Relaxed structures from a DFT study of NH3 adsorbed on TiN(111), with a full layer of O in the places of the next N, and H on one O in three

They can include metastable forms and reference structures, such as a clean host or a free molecule. Learned potentials proposed many of the starting structures, and made any amorphous part.

A slab (H7N37O24Ti48), relaxed in r2SCAN+rVV10 with the first 48 atoms held:
116
Lattice="10.3475 0 0 -5.1737 8.9612 0 0 0 27" pbc="T T F"
O 1.725 0 5
O 6.898 0 5
O -0.862 1.494 5
O 4.311 1.494 5
O 1.725 2.987 5
O 6.898 2.987 5
O -0.862 4.481 5
O 4.311 4.481 5
O -3.449 5.974 5
O 1.725 5.974 5
O -0.862 7.468 5
O 4.311 7.468 5
Ti 3.449 0 5.95
Ti 8.623 0 5.95
Ti 0.862 1.494 5.95
Ti 6.036 1.494 5.95
Ti -1.725 2.987 5.95
Ti 3.449 2.987 5.95
Ti 0.862 4.481 5.95
Ti 6.036 4.481 5.95
Ti -1.725 5.974 5.95
Ti 3.449 5.974 5.95
Ti -4.311 7.468 5.95
Ti 0.862 7.468 5.95
N 0 0 7.17
N 5.174 0 7.17
N 2.587 1.494 7.17
N 7.761 1.494 7.17
N 0 2.987 7.17
N 5.174 2.987 7.17
N -2.587 4.481 7.17
N 2.587 4.481 7.17
N 0 5.974 7.17
N 5.174 5.974 7.17
N -2.587 7.468 7.17
N 2.587 7.468 7.17
Ti 1.725 0 8.389
Ti 6.898 0 8.389
Ti -0.862 1.494 8.389
Ti 4.311 1.494 8.389
Ti 1.725 2.987 8.389
Ti 6.898 2.987 8.389
Ti -0.862 4.481 8.389
Ti 4.311 4.481 8.389
Ti -3.449 5.974 8.389
Ti 1.725 5.974 8.389
Ti -0.862 7.468 8.389
Ti 4.311 7.468 8.389
N 0.861 1.497 9.616
N 6.034 1.498 9.617
N -1.719 2.987 9.616
N 3.454 2.987 9.617
N 0.861 4.476 9.614
N 6.034 4.478 9.613
N -1.726 5.977 9.615
N 3.446 5.979 9.616
N -4.308 7.468 9.615
N 0.865 7.468 9.616
N -1.726 8.958 9.613
N 3.446 8.958 9.614
Ti 5.173 0 10.84
Ti 2.587 1.492 10.84
Ti 7.76 1.495 10.841
Ti 2.588 4.48 10.841
Ti 7.761 4.474 10.835
Ti -0.002 5.971 10.838
Ti 5.168 5.972 10.835
Ti 5.172 8.957 10.837
Ti 0.003 2.988 10.857
Ti 5.178 2.994 10.859
Ti -2.586 7.47 10.856
Ti 2.586 7.471 10.857
N -0.858 1.504 12.069
N 4.313 1.496 12.074
N 1.711 2.989 12.07
N 6.886 2.987 12.07
N -0.856 4.47 12.07
N 4.318 4.47 12.07
N -3.447 5.979 12.059
N 1.731 5.983 12.069
N -0.874 7.472 12.066
N 4.299 7.468 12.07
N -3.44 8.954 12.066
N 1.733 8.95 12.07
Ti 0.903 1.423 13.248
Ti 6.076 1.423 13.247
Ti 3.367 2.986 13.247
Ti 6.077 4.551 13.249
Ti -1.686 5.928 13.243
Ti 0.78 7.467 13.248
Ti 5.977 7.479 13.242
Ti 3.479 0.051 13.288
Ti 8.666 0.075 13.258
Ti 8.539 2.997 13.251
Ti 0.905 4.555 13.258
Ti 3.499 5.907 13.251
O 2.584 1.494 14.275
O 7.76 1.493 14.274
O -2.59 4.487 14.289
O 2.587 4.48 14.274
O -0.003 5.97 14.274
O 5.181 5.975 14.289
O -2.591 7.461 14.348
O 0.001 8.96 14.275
O 5.171 8.957 14.274
O 0 2.985 14.383
O 5.171 2.983 14.384
O 2.584 7.467 14.383
H 5.152 2.949 15.344
H 0.013 2.966 15.345
H -2.743 7.2 15.342
H 2.562 7.468 15.344
H -2.791 5.465 16.399
H 6.135 6.261 16.373
N -3.224 6.367 16.58
H -3.101 6.621 17.551

A slab (H7N37O24Ti48), relaxed in r2SCAN+rVV10 with the first 48 atoms held:
116
Lattice="10.3475 0 0 -5.1737 8.9612 0 0 0 27" pbc="T T F"
O 1.725 0 5
O 6.898 0 5
O -0.862 1.494 5
O 4.311 1.494 5
O 1.725 2.987 5
O 6.898 2.987 5
O -0.862 4.481 5
O 4.311 4.481 5
O -3.449 5.974 5
O 1.725 5.974 5
O -0.862 7.468 5
O 4.311 7.468 5
Ti 3.449 0 5.95
Ti 8.623 0 5.95
Ti 0.862 1.494 5.95
Ti 6.036 1.494 5.95
Ti -1.725 2.987 5.95
Ti 3.449 2.987 5.95
Ti 0.862 4.481 5.95
Ti 6.036 4.481 5.95
Ti -1.725 5.974 5.95
Ti 3.449 5.974 5.95
Ti -4.311 7.468 5.95
Ti 0.862 7.468 5.95
N 0 0 7.17
N 5.174 0 7.17
N 2.587 1.494 7.17
N 7.761 1.494 7.17
N 0 2.987 7.17
N 5.174 2.987 7.17
N -2.587 4.481 7.17
N 2.587 4.481 7.17
N 0 5.974 7.17
N 5.174 5.974 7.17
N -2.587 7.468 7.17
N 2.587 7.468 7.17
Ti 1.725 0 8.389
Ti 6.898 0 8.389
Ti -0.862 1.494 8.389
Ti 4.311 1.494 8.389
Ti 1.725 2.987 8.389
Ti 6.898 2.987 8.389
Ti -0.862 4.481 8.389
Ti 4.311 4.481 8.389
Ti -3.449 5.974 8.389
Ti 1.725 5.974 8.389
Ti -0.862 7.468 8.389
Ti 4.311 7.468 8.389
N 0.861 1.497 9.615
N 6.035 1.498 9.616
N -1.72 2.988 9.617
N 3.454 2.989 9.616
N 0.86 4.477 9.615
N 6.034 4.478 9.614
N -1.726 5.978 9.615
N 3.446 5.978 9.616
N -4.308 7.468 9.614
N 0.866 7.468 9.616
N -1.726 8.959 9.612
N 3.446 8.957 9.614
Ti 5.172 0.002 10.838
Ti 10.343 0.001 10.836
Ti 2.586 1.497 10.836
Ti 7.761 1.493 10.84
Ti -2.587 4.48 10.84
Ti 2.586 4.479 10.84
Ti -0.002 5.974 10.84
Ti 5.17 5.976 10.837
Ti 0.005 2.984 10.857
Ti 5.177 2.99 10.857
Ti -2.585 7.469 10.856
Ti 2.587 7.469 10.857
N -0.857 1.502 12.069
N 4.316 1.502 12.069
N 1.712 2.988 12.07
N 6.885 2.986 12.07
N -0.86 4.476 12.075
N 4.317 4.468 12.071
N -3.441 5.979 12.065
N 1.731 5.982 12.069
N -0.874 7.463 12.066
N 4.299 7.468 12.07
N 1.732 8.95 12.07
N -3.445 8.954 12.059
Ti 3.486 0.046 13.247
Ti 0.904 1.423 13.244
Ti 8.541 2.988 13.247
Ti 0.78 7.469 13.249
Ti 5.977 7.46 13.24
Ti 8.673 0.068 13.258
Ti 6.078 1.421 13.251
Ti 3.366 2.978 13.251
Ti 0.904 4.553 13.254
Ti 6.077 4.553 13.256
Ti -1.694 5.925 13.282
Ti 3.492 5.902 13.251
O 5.17 -0.001 14.273
O 2.585 1.481 14.289
O 7.761 1.489 14.274
O 2.586 4.476 14.275
O 7.758 4.474 14.275
O 0.002 5.97 14.275
O 5.172 5.973 14.273
O -2.591 7.468 14.347
O -5.167 8.955 14.29
O -0.002 2.986 14.384
O 5.174 2.984 14.384
O 2.584 7.463 14.384
H -0.023 3.009 15.345
H 5.187 2.992 15.345
H 2.562 7.449 15.345
H -2.745 7.73 15.343
H 2.383 0.494 16.405
H -4.212 8.658 16.37
N -3.222 8.552 16.576
H -3.096 8.288 17.543

A slab (H7N37O24Ti48), relaxed in r2SCAN+rVV10 with the first 48 atoms held:
116
Lattice="10.3475 0 0 -5.1737 8.9612 0 0 0 27" pbc="T T F"
O 1.725 0 5
O 6.898 0 5
O -0.862 1.494 5
O 4.311 1.494 5
O 1.725 2.987 5
O 6.898 2.987 5
O -0.862 4.481 5
O 4.311 4.481 5
O -3.449 5.974 5
O 1.725 5.974 5
O -0.862 7.468 5
O 4.311 7.468 5
Ti 3.449 0 5.95
Ti 8.623 0 5.95
Ti 0.862 1.494 5.95
Ti 6.036 1.494 5.95
Ti -1.725 2.987 5.95
Ti 3.449 2.987 5.95
Ti 0.862 4.481 5.95
Ti 6.036 4.481 5.95
Ti -1.725 5.974 5.95
Ti 3.449 5.974 5.95
Ti -4.311 7.468 5.95
Ti 0.862 7.468 5.95
N 0 0 7.17
N 5.174 0 7.17
N 2.587 1.494 7.17
N 7.761 1.494 7.17
N 0 2.987 7.17
N 5.174 2.987 7.17
N -2.587 4.481 7.17
N 2.587 4.481 7.17
N 0 5.974 7.17
N 5.174 5.974 7.17
N -2.587 7.468 7.17
N 2.587 7.468 7.17
Ti 1.725 0 8.389
Ti 6.898 0 8.389
Ti -0.862 1.494 8.389
Ti 4.311 1.494 8.389
Ti 1.725 2.987 8.389
Ti 6.898 2.987 8.389
Ti -0.862 4.481 8.389
Ti 4.311 4.481 8.389
Ti -3.449 5.974 8.389
Ti 1.725 5.974 8.389
Ti -0.862 7.468 8.389
Ti 4.311 7.468 8.389
N 0.861 1.497 9.616
N 6.034 1.498 9.617
N -1.72 2.988 9.617
N 3.454 2.988 9.617
N 0.86 4.477 9.615
N 6.034 4.478 9.613
N -1.726 5.977 9.615
N 3.446 5.978 9.615
N -4.308 7.468 9.615
N 0.865 7.468 9.617
N -1.726 8.958 9.613
N 3.446 8.958 9.613
Ti 5.171 0.001 10.839
Ti 10.343 0 10.835
Ti 2.586 1.494 10.839
Ti 7.761 1.493 10.841
Ti 2.587 4.48 10.84
Ti 7.76 4.478 10.839
Ti -0.003 5.972 10.839
Ti 5.168 5.973 10.835
Ti 0.004 2.986 10.857
Ti 5.178 2.992 10.858
Ti -2.584 7.469 10.856
Ti 2.588 7.47 10.858
N -0.857 1.503 12.07
N 4.314 1.498 12.072
N 1.711 2.988 12.071
N 6.885 2.987 12.071
N -0.858 4.474 12.073
N 4.318 4.469 12.071
N -3.441 5.976 12.061
N 1.731 5.982 12.068
N -0.876 7.468 12.069
N 4.296 7.468 12.068
N -3.44 8.956 12.061
N 1.733 8.95 12.069
Ti 0.903 1.422 13.249
Ti 6.079 1.423 13.248
Ti 3.367 2.982 13.249
Ti 8.54 2.993 13.249
Ti 0.782 7.468 13.245
Ti 5.978 7.469 13.22
Ti 3.484 0.051 13.278
Ti 8.67 0.071 13.258
Ti 0.907 4.553 13.255
Ti 6.077 4.554 13.256
Ti -1.689 5.924 13.272
Ti 3.496 5.905 13.252
O 5.176 0 14.273
O 2.583 1.487 14.279
O 7.761 1.49 14.275
O 2.587 4.478 14.275
O 7.756 4.481 14.279
O 0.003 5.969 14.273
O 5.178 5.977 14.286
O -2.586 7.465 14.347
O -5.17 8.953 14.287
O -0.001 2.986 14.383
O 5.173 2.982 14.383
O 2.584 7.465 14.384
H -0.007 3.001 15.344
H 5.168 2.958 15.345
H -2.876 7.465 15.341
H 2.544 7.459 15.345
H 5.952 6.654 16.439
H -4.401 8.285 16.413
N -3.819 7.474 16.604
H -3.512 7.491 17.567

A slab (H7N37O24Ti48), relaxed in rev-vdW-DF2 with the first 48 atoms held:
116
Lattice="10.362 0 0 -5.181 8.9737 0 0 0 27.0378" pbc="T T F"
O 1.727 0 5.007
O 6.908 0 5.007
O -0.863 1.496 5.007
O 4.317 1.496 5.007
O 1.727 2.991 5.007
O 6.908 2.991 5.007
O -0.863 4.487 5.007
O 4.317 4.487 5.007
O -3.454 5.982 5.007
O 1.727 5.982 5.007
O -0.863 7.479 5.007
O 4.317 7.479 5.007
Ti 3.454 0 5.958
Ti 8.635 0 5.958
Ti 0.863 1.496 5.958
Ti 6.045 1.496 5.958
Ti -1.727 2.991 5.958
Ti 3.454 2.991 5.958
Ti 0.863 4.487 5.958
Ti 6.045 4.487 5.958
Ti -1.727 5.982 5.958
Ti 3.454 5.982 5.958
Ti -4.317 7.479 5.958
Ti 0.863 7.479 5.958
N 0 0 7.18
N 5.181 0 7.18
N 2.591 1.496 7.18
N 7.772 1.496 7.18
N 0 2.991 7.18
N 5.181 2.991 7.18
N -2.591 4.487 7.18
N 2.591 4.487 7.18
N 0 5.982 7.18
N 5.181 5.982 7.18
N -2.591 7.479 7.18
N 2.591 7.479 7.18
Ti 1.727 0 8.401
Ti 6.908 0 8.401
Ti -0.863 1.496 8.401
Ti 4.317 1.496 8.401
Ti 1.727 2.991 8.401
Ti 6.908 2.991 8.401
Ti -0.863 4.487 8.401
Ti 4.317 4.487 8.401
Ti -3.454 5.982 8.401
Ti 1.727 5.982 8.401
Ti -0.863 7.479 8.401
Ti 4.317 7.479 8.401
N 0.863 1.499 9.629
N 6.042 1.5 9.63
N -1.722 2.992 9.629
N 3.459 2.992 9.63
N 0.862 4.483 9.628
N 6.043 4.484 9.627
N -1.728 5.986 9.628
N 3.451 5.987 9.629
N -4.314 7.479 9.628
N 0.867 7.479 9.629
N -1.729 8.971 9.626
N 3.451 8.971 9.627
Ti 5.18 0.001 10.855
Ti 2.591 1.496 10.855
Ti 7.771 1.497 10.855
Ti 0.003 2.992 10.872
Ti 5.185 2.998 10.874
Ti 2.592 4.487 10.855
Ti 7.772 4.482 10.85
Ti -0.002 5.98 10.852
Ti 5.176 5.981 10.85
Ti -2.589 7.481 10.87
Ti 2.59 7.481 10.872
Ti 5.179 8.971 10.852
N -0.859 1.506 12.084
N 4.319 1.498 12.088
N 1.714 2.993 12.085
N 6.896 2.991 12.085
N -0.857 4.476 12.084
N 4.324 4.476 12.085
N -3.451 5.988 12.073
N 1.734 5.992 12.084
N -0.874 7.483 12.08
N 4.305 7.479 12.084
N -3.444 8.967 12.08
N 1.735 8.963 12.085
Ti 3.483 0.051 13.304
Ti 8.678 0.074 13.274
Ti 0.903 1.425 13.266
Ti 6.084 1.425 13.264
Ti 3.373 2.99 13.264
Ti 8.552 3.001 13.269
Ti 0.906 4.562 13.274
Ti 6.086 4.558 13.266
Ti -1.69 5.937 13.258
Ti 3.504 5.915 13.269
Ti 0.782 7.477 13.266
Ti 5.987 7.488 13.258
O 2.588 1.496 14.301
O 7.771 1.495 14.301
O -2.593 4.494 14.315
O 2.59 4.486 14.301
O -0.003 5.979 14.3
O 5.189 5.984 14.316
O 0.002 8.972 14.301
O 5.179 8.969 14.3
O 0 2.989 14.408
O 5.179 2.988 14.408
O -2.594 7.473 14.372
O 2.588 7.477 14.408
H 0.013 2.972 15.38
H 5.159 2.955 15.38
H -2.744 7.214 15.381
H 2.565 7.48 15.379
H 6.143 6.291 16.423
H -2.783 5.488 16.472
N -3.221 6.401 16.629
H -3.092 6.688 17.599

A slab (H7N37O24Ti48), relaxed in vdW-DF2 with the first 48 atoms held:
116
Lattice="10.6041 0 0 -5.3021 9.1834 0 0 0 27.6696" pbc="T T F"
O 1.768 0 5.124
O 7.069 0 5.124
O -0.883 1.531 5.124
O 4.418 1.531 5.124
O 1.768 3.061 5.124
O 7.069 3.061 5.124
O -0.883 4.592 5.124
O 4.418 4.592 5.124
O -3.535 6.122 5.124
O 1.768 6.122 5.124
O -0.883 7.653 5.124
O 4.418 7.653 5.124
Ti 3.534 0 6.098
Ti 8.837 0 6.098
Ti 0.883 1.531 6.098
Ti 6.186 1.531 6.098
Ti -1.768 3.061 6.098
Ti 3.534 3.061 6.098
Ti 0.883 4.592 6.098
Ti 6.186 4.592 6.098
Ti -1.768 6.122 6.098
Ti 3.534 6.122 6.098
Ti -4.418 7.653 6.098
Ti 0.883 7.653 6.098
N 0 0 7.348
N 5.302 0 7.348
N 2.651 1.531 7.348
N 7.953 1.531 7.348
N 0 3.061 7.348
N 5.302 3.061 7.348
N -2.651 4.592 7.348
N 2.651 4.592 7.348
N 0 6.122 7.348
N 5.302 6.122 7.348
N -2.651 7.653 7.348
N 2.651 7.653 7.348
Ti 1.768 0 8.597
Ti 7.069 0 8.597
Ti -0.883 1.531 8.597
Ti 4.418 1.531 8.597
Ti 1.768 3.061 8.597
Ti 7.069 3.061 8.597
Ti -0.883 4.592 8.597
Ti 4.418 4.592 8.597
Ti -3.535 6.122 8.597
Ti 1.768 6.122 8.597
Ti -0.883 7.653 8.597
Ti 4.418 7.653 8.597
N 6.183 4.588 9.85
N 0.882 1.534 9.853
N 6.183 1.535 9.854
N -1.762 3.062 9.852
N 3.54 3.062 9.854
N 0.882 4.587 9.851
N -1.769 6.127 9.851
N 3.532 6.128 9.852
N -4.414 7.654 9.851
N 0.887 7.654 9.853
N -1.77 9.18 9.85
N 3.531 9.18 9.851
Ti 5.3 0 11.1
Ti 2.651 1.529 11.1
Ti 7.952 1.531 11.099
Ti 0.004 3.063 11.132
Ti 5.306 3.069 11.132
Ti 2.652 4.592 11.099
Ti 7.954 4.587 11.095
Ti -0.003 6.119 11.096
Ti 5.298 6.12 11.095
Ti -2.649 7.656 11.131
Ti 2.65 7.657 11.132
Ti 5.3 9.18 11.096
N -0.88 1.539 12.365
N 4.42 1.533 12.369
N 1.756 3.063 12.366
N 7.059 3.062 12.367
N -0.878 4.582 12.366
N 4.424 4.583 12.367
N -3.533 6.126 12.356
N 1.772 6.13 12.365
N -0.893 7.657 12.363
N 4.407 7.653 12.366
N -3.527 9.177 12.363
N 1.774 9.175 12.366
Ti 3.575 0.07 13.616
Ti 8.886 0.086 13.588
Ti 0.93 1.45 13.577
Ti 6.232 1.45 13.576
Ti 3.442 3.062 13.576
Ti 8.741 3.072 13.581
Ti 0.933 4.678 13.588
Ti 6.234 4.675 13.58
Ti 3.592 6.045 13.581
Ti -1.722 6.063 13.57
Ti 0.791 7.653 13.577
Ti 6.111 7.663 13.57
O 2.649 1.531 14.61
O 7.953 1.531 14.609
O -2.654 4.598 14.621
O 2.651 4.592 14.609
O -0.002 6.118 14.608
O 5.308 6.123 14.621
O 0.001 9.182 14.61
O 5.299 9.18 14.608
O 0 3.06 14.722
O 5.301 3.059 14.722
O -2.653 7.65 14.692
O 2.649 7.653 14.722
H 0.009 3.046 15.691
H 5.287 3.036 15.691
H -2.76 7.463 15.677
H 2.633 7.653 15.691
H -2.884 5.62 16.885
H 6.307 6.444 16.898
N -3.299 6.528 17.09
H -3.169 6.736 18.075
